Relaxed structures: Im-3m Na(110) on Cmcm ScSi(111)

9 cells of Na(110) on 4 of ScSi(111), with [1-1-1] along [1-10]; the film is strained by +3.1% and −3.4% in the plane and +0.8% along its normal. The learned potential PET-MAD placed the film on the substrate, for up to three pairs of terminations. DFT then relaxed up to 6 Å on each side of the interface, with the rest of the substrate held and the rest of the film rigid, and the same atoms of each slab alone.

The interface (Na36Sc40Si40), relaxed in r2SCAN+rVV10:
116
Lattice="10.6583 0 0 2.9814 10.4082 0 0 0 35.84" pbc="T T F"
Si 4.406 0.492 6.581
Si 9.736 0.492 6.581
Si 5.897 5.696 6.581
Si 11.226 5.696 6.581
Sc 5.721 2.993 6.887
Sc 11.05 2.993 6.887
Sc 7.212 8.197 6.887
Sc 12.541 8.197 6.887
Si 3.054 2.292 7.412
Si 8.383 2.292 7.412
Sc 3.173 5.088 7.397
Sc 8.503 5.088 7.397
Si 4.545 7.497 7.412
Si 9.874 7.497 7.412
Sc 4.664 10.292 7.397
Sc 9.993 10.292 7.397
Si 4.437 3.148 9.252
Si 9.767 3.148 9.252
Si 5.928 8.352 9.252
Si 11.257 8.352 9.252
Sc 4.279 0.393 9.383
Sc 9.608 0.393 9.383
Sc 5.77 5.597 9.383
Sc 11.099 5.597 9.383
Sc 1.693 2.419 9.951
Sc 7.022 2.419 9.951
Sc 3.184 7.623 9.951
Sc 8.513 7.623 9.951
Si 2.992 4.866 10.116
Si 8.321 4.866 10.116
Si 4.482 10.07 10.116
Si 9.812 10.07 10.116
Si 2.975 0.505 11.818
Si 8.305 0.505 11.818
Si 4.466 5.709 11.818
Si 9.795 5.709 11.818
Sc 4.258 2.953 11.971
Sc 9.587 2.953 11.971
Sc 5.748 8.157 11.971
Sc 11.078 8.157 11.971
Sc 1.705 4.973 12.547
Sc 7.034 4.973 12.547
Sc 3.196 10.177 12.547
Sc 8.525 10.177 12.547
Si 1.496 2.217 12.7
Si 6.826 2.217 12.7
Si 2.987 7.421 12.7
Si 8.316 7.421 12.7
Si 2.973 3.075 14.413
Si 8.3 3.077 14.42
Si 4.461 8.282 14.415
Si 9.784 8.288 14.411
Sc 2.751 0.338 14.596
Sc 8.081 0.338 14.59
Sc 4.246 5.54 14.583
Sc 9.568 5.543 14.589
Sc 5.528 2.359 15.188
Sc 10.858 2.352 15.176
Sc 7.015 7.557 15.172
Sc 12.342 7.56 15.167
Si 1.496 4.796 15.258
Si 6.833 4.798 15.273
Si 2.995 10.001 15.273
Si 8.308 10.008 15.279
Si 6.761 0.442 17.12
Sc 2.782 2.86 17.112
Sc 8.114 2.864 17.138
Si 2.919 5.64 17.104
Sc 4.26 8.065 17.122
Sc 9.6 8.077 17.103
Si 1.448 0.427 17.16
Si 8.251 5.635 17.175
Sc 5.539 4.947 17.584
Sc 10.877 4.935 17.583
Sc 7.058 10.129 17.647
Sc 12.367 10.129 17.592
Si 5.397 2.241 18.033
Si 10.718 2.224 17.969
Si 6.871 7.434 17.964
Si 12.183 7.418 17.959
Na 2.681 5.181 20.035
Na 6.789 0.316 20.143
Na 0.899 0.202 20.196
Na 8.858 6.788 20.199
Na 3.659 1.979 20.478
Na 6.648 3.789 20.528
Na 5.333 7.416 20.491
Na 10.152 3.318 20.64
Na 12.06 8.128 20.76
Na 6.638 9.255 23.067
Na 9.002 1.649 23.304
Na 4.247 5.342 23.282
Na 11.33 5.5 23.292
Na 7.815 5.446 23.438
Na 5.561 1.985 23.53
Na 1.888 2.09 23.466
Na 3.165 8.856 23.522
Na 10.029 8.888 23.473
Na 0.968 0.244 26.416
Na 4.521 0.244 26.416
Na 8.074 0.244 26.416
Na 3.147 3.714 26.416
Na 6.699 3.714 26.416
Na 10.252 3.714 26.416
Na 5.325 7.183 26.416
Na 8.877 7.183 26.416
Na 12.43 7.183 26.416
Na 2.058 1.983 29.395
Na 5.611 1.983 29.395
Na 9.163 1.983 29.395
Na 4.236 5.453 29.395
Na 7.789 5.453 29.395
Na 11.341 5.453 29.395
Na 2.861 8.922 29.395
Na 6.414 8.922 29.395
Na 9.967 8.922 29.395

The strained slab of Im-3m Na(110) alone (Na36), relaxed in r2SCAN+rVV10:
36
Lattice="10.6583 0 0 2.9814 10.4082 0 0 0 22.4" pbc="T T F"
Na 0.966 0.249 6.773
Na 8.072 0.249 6.776
Na 4.512 0.254 6.789
Na 3.147 3.713 6.779
Na 6.698 3.713 6.77
Na 10.257 3.722 6.769
Na 5.321 7.187 6.771
Na 8.873 7.193 6.771
Na 12.425 7.18 6.773
Na 2.06 1.977 9.695
Na 5.621 1.976 9.702
Na 9.176 1.985 9.695
Na 4.249 5.447 9.698
Na 11.347 5.449 9.705
Na 7.796 5.455 9.688
Na 2.875 8.915 9.694
Na 6.423 8.917 9.704
Na 9.986 8.915 9.697
Na 0.963 0.248 12.652
Na 4.516 0.248 12.652
Na 8.068 0.248 12.652
Na 3.141 3.717 12.652
Na 6.694 3.717 12.652
Na 10.246 3.717 12.652
Na 5.319 7.187 12.652
Na 8.872 7.187 12.652
Na 12.424 7.187 12.652
Na 2.052 1.987 15.631
Na 5.605 1.987 15.631
Na 9.158 1.987 15.631
Na 4.23 5.456 15.631
Na 7.783 5.456 15.631
Na 11.335 5.456 15.631
Na 2.855 8.925 15.631
Na 6.408 8.925 15.631
Na 9.961 8.925 15.631
